Relaxed structures: I-42d CuGaS2(103) on I-42d CuBSe2(103)

1 cell of CuGaS2(103) on 1 of CuBSe2(103), with [010] along [010]; the film is strained by −0.6% and −2.7% in the plane and +1.3% along its normal. The learned potential PET-MAD placed the film on the substrate, for up to three pairs of terminations. DFT then relaxed up to 6 Å on each side of the interface, with the rest of the substrate held and the rest of the film rigid, and the same atoms of each slab alone.

The interface (14 B, 30 Cu, 16 Ga, 32 S and 28 Se atoms), relaxed in r2SCAN+rVV10:
120
Lattice="5.2733 0 0 -2.6367 9.2637 0 0 0 56" pbc="T T F"
Se 1.361 3.364 6.644
Se 1.065 0.191 7.496
B 0.46 2.104 7.711
Se -1.301 6.279 8.414
Cu 2.536 4.309 8.486
B 2.908 7.959 8.559
Se 4.23 2.551 8.998
Cu 2.598 0.84 9.277
Se 1.232 8.115 9.561
B 0 6.442 10.034
Se 1.117 4.752 10.356
B -0.018 3.026 10.723
Se 1.312 1.481 11.173
Cu 2.647 8.761 11.363
Se -1.074 6.999 11.743
Cu 2.628 5.269 12.091
Se 3.955 3.317 12.293
B 2.637 1.771 12.763
Se 3.712 0.018 13.106
B 0 7.529 13.449
Se 1.318 5.983 13.919
Cu 0 4.022 14.135
Se 1.562 2.269 14.478
Cu 0 0.516 14.821
Se -1.318 7.819 15.038
B 2.637 6.274 15.507
Se 3.712 4.521 15.851
B 2.637 2.768 16.194
Se 3.955 1.222 16.663
Cu 0 8.525 16.88
Se 1.562 6.772 17.223
Cu 0 5.019 17.566
Se 1.318 3.058 17.782
B 0 1.513 18.252
Se -1.562 9.024 18.595
B 2.637 7.27 18.938
Se -1.318 5.725 19.408
Cu 2.637 3.764 19.624
Se 4.198 2.011 19.968
Cu 2.656 0.252 20.28
Se 1.317 7.56 20.515
B -0.007 6.028 21.002
Se 1.063 4.27 21.318
B 0.007 2.514 21.675
Se 1.333 0.961 22.098
Cu 2.626 8.291 22.337
Se -1.088 6.567 22.713
Cu 2.674 4.771 22.993
Se 3.945 2.8 23.257
B 2.637 1.235 23.692
Se 1.128 8.779 24.077
B 0.013 7.069 24.441
Se 1.248 5.441 24.756
Cu -0.056 3.49 25.128
Se 1.508 1.715 25.344
Cu -2.53 9.108 25.835
S -1.077 7.399 26.003
Ga 2.78 5.695 26.573
S 4.1 3.894 27.008
Ga 2.823 2.052 27.311
S 4.163 0.265 27.69
Cu 0.091 7.764 27.916
S 1.51 6.043 28.426
Cu 0.184 4.248 28.796
S 1.51 2.438 29.14
Ga 0.181 0.643 29.529
S -1.091 8.119 29.84
Ga 2.824 6.345 30.255
S -1.123 4.542 30.627
Cu 2.779 2.762 30.987
S 4.146 0.986 31.364
Cu 0.137 8.468 31.719
S 1.52 6.699 32.088
Ga 0.175 4.915 32.467
S 1.527 3.132 32.839
Ga 0.176 1.345 33.198
S -1.117 8.823 33.579
Cu 2.773 7.059 33.941
S -1.12 5.291 34.309
Cu 2.787 3.524 34.684
S 4.157 1.747 35.041
Ga 0.175 9.228 35.42
S 1.527 7.444 35.792
Ga 0.176 5.657 36.151
S 1.52 3.872 36.532
Cu 0.137 2.107 36.894
S 1.517 0.34 37.262
Cu 2.787 7.836 37.637
S -1.117 6.06 37.994
Ga 2.812 4.276 38.374
S 4.164 2.493 38.745
Ga 2.813 0.706 39.105
S 1.52 8.185 39.486
Cu 0.137 6.42 39.847
S 1.517 4.652 40.216
Cu 0.151 2.885 40.59
S 1.52 1.109 40.948
Ga 2.812 8.589 41.327
S -1.109 6.806 41.699
Ga 2.813 5.019 42.058
S 4.156 3.234 42.439
Cu 2.773 1.469 42.801
S 1.517 8.965 43.169
Cu 0.151 7.197 43.544
S 1.52 5.421 43.901
Ga 0.18 3.609 44.255
S 1.543 1.84 44.683
Ga 0.152 0.059 45.035
S -1.095 7.562 45.389
Cu 2.87 5.744 45.705
S 4.153 3.911 46.123
Cu 2.589 2.22 46.699
S 4.149 0.455 46.885
Ga 0.109 7.943 47.329
S 1.482 6.078 47.492
Ga 0.601 4.014 47.568
Cu 0.602 0.545 48.307
S 1.601 2.52 48.724
Cu 2.954 7.01 48.7
S -0.767 8.27 49.356

The strained slab of I-42d CuGaS2(103) alone (16 Cu, 16 Ga and 32 S atoms), relaxed in r2SCAN+rVV10:
64
Lattice="5.2733 0 0 -2.6367 9.2637 0 0 0 38.4" pbc="T T F"
S -1.027 7.537 7.47
S 4.15 3.873 8.265
Ga 3.289 5.972 8.501
S 4.161 0.3 9.209
Ga 3.171 2.259 9.402
Cu 0.001 7.788 9.44
S 1.528 6.034 9.946
Cu 0.069 4.256 10.188
S 1.424 2.494 10.755
Ga 0.181 0.561 11.045
S -1.073 8.093 11.451
Ga 2.788 6.339 11.814
S -1.107 4.558 12.162
Cu 2.799 2.772 12.547
S 4.168 0.993 12.911
Cu 0.165 8.489 13.306
S 1.52 6.699 13.656
Ga 0.175 4.915 14.036
S 1.527 3.132 14.408
Ga 0.176 1.345 14.767
S -1.117 8.823 15.148
Cu 2.773 7.059 15.51
S -1.12 5.291 15.878
Cu 2.787 3.524 16.253
S 4.157 1.747 16.61
Ga 0.175 9.228 16.989
S 1.527 7.444 17.361
Ga 0.176 5.657 17.72
S 1.52 3.872 18.101
Cu 0.137 2.107 18.463
S 1.517 0.34 18.831
Cu 2.787 7.836 19.206
S -1.117 6.06 19.563
Ga 2.812 4.276 19.943
S 4.164 2.493 20.314
Ga 2.813 0.706 20.674
S 1.52 8.185 21.054
Cu 0.137 6.42 21.416
S 1.517 4.652 21.784
Cu 0.151 2.885 22.159
S 1.52 1.109 22.516
Ga 2.812 8.589 22.896
S -1.109 6.806 23.268
Ga 2.813 5.019 23.627
S 4.156 3.234 24.008
Cu 2.773 1.469 24.37
S 1.517 8.965 24.738
Cu 0.151 7.197 25.113
S 1.52 5.421 25.47
Ga 0.18 3.609 25.824
S 1.543 1.84 26.252
Ga 0.152 0.059 26.604
S -1.095 7.562 26.957
Cu 2.87 5.744 27.274
S 4.153 3.911 27.691
Cu 2.589 2.22 28.268
S 4.149 0.455 28.453
Ga 0.109 7.943 28.898
Ga 0.601 4.014 29.137
S 1.482 6.078 29.061
Cu 0.602 0.545 29.875
S 1.601 2.52 30.293
Cu 2.954 7.01 30.269
S -0.767 8.27 30.925

The interface (14 B, 30 Cu, 16 Ga, 32 S and 28 Se atoms), relaxed in r2SCAN+rVV10:
120
Lattice="5.2733 0 0 -2.6367 9.2637 0 0 0 56" pbc="T T F"
Se 4.513 2.544 6.777
Cu 2.8 3.948 7.115
Se 1.275 7.929 7.191
Cu 3.148 0.839 7.656
Se 1.081 4.805 8.31
B 0.388 6.676 8.329
B -0.033 2.973 8.621
Se 1.332 1.429 9.085
Cu 2.465 8.768 9.127
Se -1.068 7.053 9.669
Cu 2.695 5.251 10.012
Se 3.973 3.275 10.254
B 2.626 1.732 10.698
Se 3.733 -0.001 11.038
B -0.004 7.535 11.405
Se 1.325 5.976 11.846
Cu 0 4.022 12.071
Se 1.562 2.269 12.414
Cu 0 0.516 12.757
Se -1.318 7.819 12.973
B 2.637 6.274 13.443
Se 3.712 4.521 13.786
B 2.637 2.768 14.129
Se 3.955 1.222 14.599
Cu 0 8.525 14.815
Se 1.562 6.772 15.159
Cu 0 5.019 15.502
Se 1.318 3.058 15.718
B 0 1.513 16.188
Se -1.562 9.024 16.531
B 2.637 7.27 16.874
Se -1.318 5.725 17.344
Cu 2.637 3.764 17.56
Se 4.198 2.011 17.903
Cu 2.637 0.258 18.246
Se 1.318 7.561 18.463
B 0 6.016 18.933
Se 1.075 4.263 19.276
B 0 2.509 19.619
Se 1.32 0.974 20.086
Cu 2.636 8.277 20.297
Se -1.077 6.526 20.639
Cu 2.652 4.768 20.965
Se 3.953 2.808 21.19
B 2.633 1.275 21.678
Se 1.06 8.777 21.99
B -0.002 7.022 22.355
Se 1.334 5.484 22.787
Cu -0.008 3.55 23.007
Se 1.549 1.819 23.379
Cu 0.05 0.012 23.656
Se -1.321 7.311 23.95
B 2.615 5.76 24.409
Se 3.764 4.037 24.746
B 2.661 2.309 25.101
Se 3.883 0.666 25.409
Cu 0.079 7.86 25.792
S 1.58 6.203 25.961
Cu 0.204 4.463 26.435
S 1.559 2.657 26.639
Ga 0.163 0.934 27.189
S -1.163 8.373 27.591
Ga 2.815 6.54 27.871
S -1.095 4.768 28.267
Cu 2.751 3.006 28.539
S 4.153 1.268 29.035
Cu 0.177 8.738 29.389
S 1.516 6.931 29.714
Ga 0.183 5.145 30.115
S 1.549 3.362 30.445
Ga 0.195 1.582 30.858
S -1.124 9.035 31.224
Cu 2.77 7.252 31.581
S -1.123 5.484 31.949
Cu 2.784 3.717 32.324
S 4.154 1.94 32.681
Ga 2.809 0.157 33.061
S 1.524 7.638 33.432
Ga 0.173 5.85 33.792
S 1.517 4.066 34.172
Cu 0.134 2.3 34.534
S 1.514 0.533 34.903
Cu 2.784 8.029 35.277
S -1.119 6.253 35.635
Ga 2.809 4.47 36.014
S 4.161 2.687 36.386
Ga 2.81 0.899 36.745
S 1.517 8.378 37.126
Cu 0.134 6.613 37.488
S 1.514 4.846 37.856
Cu 0.148 3.078 38.231
S 1.517 1.302 38.588
Ga -2.465 8.782 38.967
S -1.112 6.999 39.339
Ga 2.81 5.212 39.698
S 4.153 3.427 40.079
Cu 2.77 1.662 40.441
S 1.514 9.158 40.809
Cu 0.148 7.391 41.184
S 1.517 5.614 41.541
Ga 0.172 3.831 41.921
S 1.524 2.048 42.292
Ga 0.173 0.26 42.652
S -1.12 7.739 43.033
Cu 2.77 5.974 43.395
S -1.113 4.206 43.77
Cu 2.816 2.419 44.15
S 4.16 0.621 44.523
Ga 0.141 8.11 44.876
S 1.551 6.359 45.252
Ga 0.176 4.617 45.648
S 1.415 2.691 45.93
Cu 0.025 0.943 46.496
S -1.12 8.426 46.74
Ga 3.168 2.934 47.282
Cu 2.619 6.702 47.252
S -1.119 4.89 47.477
Ga 0.635 8.503 48.198
S 4.139 1.327 48.438
S 1.597 6.937 49.223

The strained slab of I-42d CuGaS2(103) alone (16 Cu, 16 Ga and 32 S atoms), relaxed in r2SCAN+rVV10:
64
Lattice="5.2733 0 0 -2.6367 9.2637 0 0 0 38.4" pbc="T T F"
S 1.859 6.197 7.46
S 1.61 2.68 8.103
Cu 0.313 7.465 8.116
Cu 0.597 4.651 8.504
Ga 0.593 1.188 9.248
S -1.164 8.38 9.323
Ga 2.724 6.523 9.495
S -1.127 4.754 9.931
Cu 2.598 2.996 10.13
S 4.147 1.28 10.696
Cu 0.214 8.706 11.111
S 1.531 6.902 11.441
Ga 0.147 5.135 11.788
S 1.542 3.354 12.149
Ga 0.176 1.586 12.565
S -1.122 9.042 12.924
Cu 2.77 7.252 13.287
S -1.123 5.484 13.655
Cu 2.784 3.717 14.03
S 4.154 1.94 14.387
Ga 2.809 0.157 14.767
S 1.524 7.638 15.139
Ga 0.173 5.85 15.498
S 1.517 4.066 15.879
Cu 0.134 2.3 16.241
S 1.514 0.533 16.609
Cu 2.784 8.029 16.983
S -1.119 6.253 17.341
Ga 2.809 4.47 17.72
S 4.161 2.687 18.092
Ga 2.81 0.899 18.451
S 1.517 8.378 18.832
Cu 0.134 6.613 19.194
S 1.514 4.846 19.562
Cu 0.148 3.078 19.937
S 1.517 1.302 20.294
Ga -2.465 8.782 20.674
S -1.112 6.999 21.045
Ga 2.81 5.212 21.404
S 4.153 3.427 21.785
Cu 2.77 1.662 22.147
S 1.514 9.158 22.515
Cu 0.148 7.391 22.89
S 1.517 5.614 23.247
Ga 0.172 3.831 23.627
S 1.524 2.048 23.999
Ga 0.173 0.26 24.358
S -1.12 7.739 24.739
Cu 2.77 5.974 25.101
S -1.113 4.206 25.476
Cu 2.816 2.419 25.856
S 4.16 0.621 26.229
Ga 0.141 8.11 26.582
S 1.551 6.359 26.958
Ga 0.176 4.617 27.354
S 1.415 2.691 27.636
Cu 0.025 0.943 28.202
S -1.12 8.426 28.446
Ga 3.168 2.934 28.988
Cu 2.619 6.702 28.958
S -1.119 4.89 29.184
Ga 0.635 8.503 29.904
S 4.139 1.327 30.144
S 1.597 6.937 30.929

The interface (14 B, 30 Cu, 16 Ga, 32 S and 28 Se atoms), relaxed in r2SCAN+rVV10:
120
Lattice="5.2733 0 0 -2.6367 9.2637 0 0 0 56" pbc="T T F"
Se 4.513 2.544 6.809
Cu 2.8 3.948 7.146
Se 1.275 7.929 7.223
Cu 3.148 0.839 7.688
Se 1.081 4.805 8.341
B 0.388 6.676 8.361
B -0.033 2.973 8.652
Se 1.332 1.429 9.117
Cu 2.465 8.768 9.159
Se -1.068 7.053 9.701
Cu 2.695 5.251 10.043
Se 3.973 3.275 10.285
B 2.626 1.732 10.73
Se 3.733 -0.001 11.07
B -0.004 7.535 11.437
Se 1.325 5.976 11.877
Cu 0 4.022 12.102
Se 1.562 2.269 12.445
Cu 0 0.516 12.789
Se -1.318 7.819 13.005
B 2.637 6.274 13.475
Se 3.712 4.521 13.818
B 2.637 2.768 14.161
Se 3.955 1.222 14.63
Cu 0 8.525 14.847
Se 1.562 6.772 15.19
Cu 0 5.019 15.533
Se 1.318 3.058 15.75
B 0 1.513 16.219
Se -1.562 9.024 16.562
B 2.637 7.27 16.905
Se -1.318 5.725 17.375
Cu 2.637 3.764 17.592
Se 4.198 2.011 17.935
Cu 2.637 0.258 18.278
Se 1.318 7.561 18.494
B 0 6.016 18.964
Se 1.075 4.263 19.307
B 0 2.509 19.65
Se 1.322 0.97 20.127
Cu 2.629 8.283 20.332
Se -1.082 6.535 20.674
Cu 2.668 4.765 20.973
Se 3.955 2.805 21.228
B 2.644 1.258 21.72
Se 1.072 8.769 22.048
B -0.037 7.031 22.416
Se 1.338 5.493 22.777
Cu 0.056 3.531 23.006
Se 1.564 1.79 23.439
Cu -2.595 9.241 23.762
Se -1.264 7.306 24.083
B 2.579 5.846 24.4
Se 3.76 4.024 24.693
B 2.716 2.259 25.144
Se 3.816 0.592 25.501
S 1.604 6.331 25.944
Ga 0.211 4.611 26.38
S 1.555 2.692 26.684
Ga 0.106 0.888 27.252
S -1.133 8.422 27.529
Cu 2.797 6.627 27.845
S -1.065 4.863 28.242
Cu 2.797 3.099 28.554
S 4.155 1.363 29.106
Ga 0.142 8.81 29.35
S 1.531 7.022 29.706
Ga 0.202 5.237 30.11
S 1.555 3.445 30.443
Cu 0.214 1.675 30.893
S -1.112 9.136 31.231
Cu 2.785 7.361 31.568
S -1.101 5.592 31.945
Ga 2.827 3.808 32.324
S 4.179 2.025 32.696
Ga 2.828 0.238 33.055
S 1.534 7.717 33.436
Cu 0.152 5.952 33.798
S 1.532 4.184 34.166
Cu 0.166 2.417 34.541
S 1.535 0.641 34.898
Ga 2.827 8.121 35.277
S -1.095 6.338 35.649
Ga 2.828 4.551 36.008
S 4.171 2.766 36.389
Cu 2.788 1.001 36.751
S 1.532 8.497 37.119
Cu 0.166 6.729 37.494
S 1.535 4.953 37.851
Ga 0.19 3.17 38.231
S 1.542 1.387 38.602
Ga -2.446 8.863 38.962
S -1.102 7.078 39.343
Cu 2.788 5.313 39.705
S 4.168 3.546 40.073
Cu 2.802 1.778 40.447
S 4.172 0.002 40.805
Ga 0.19 7.482 41.184
S 1.542 5.699 41.556
Ga 0.191 3.912 41.915
S 1.535 2.127 42.296
Cu 0.152 0.362 42.658
S -1.105 7.858 43.026
Cu 2.802 6.091 43.401
S -1.102 4.314 43.758
Ga 2.831 2.502 44.112
S 4.195 0.733 44.54
Ga 0.167 8.216 44.892
S 1.557 6.455 45.245
Cu 0.249 4.637 45.562
S 1.531 2.804 45.98
Cu -0.033 1.113 46.556
S -1.109 8.612 46.742
Ga 2.761 6.837 47.186
S -1.14 4.971 47.349
Ga 3.252 2.908 47.425
Cu 0.617 8.702 48.164
S 4.253 1.413 48.581
Cu 0.332 5.904 48.557
S 1.885 7.163 49.213
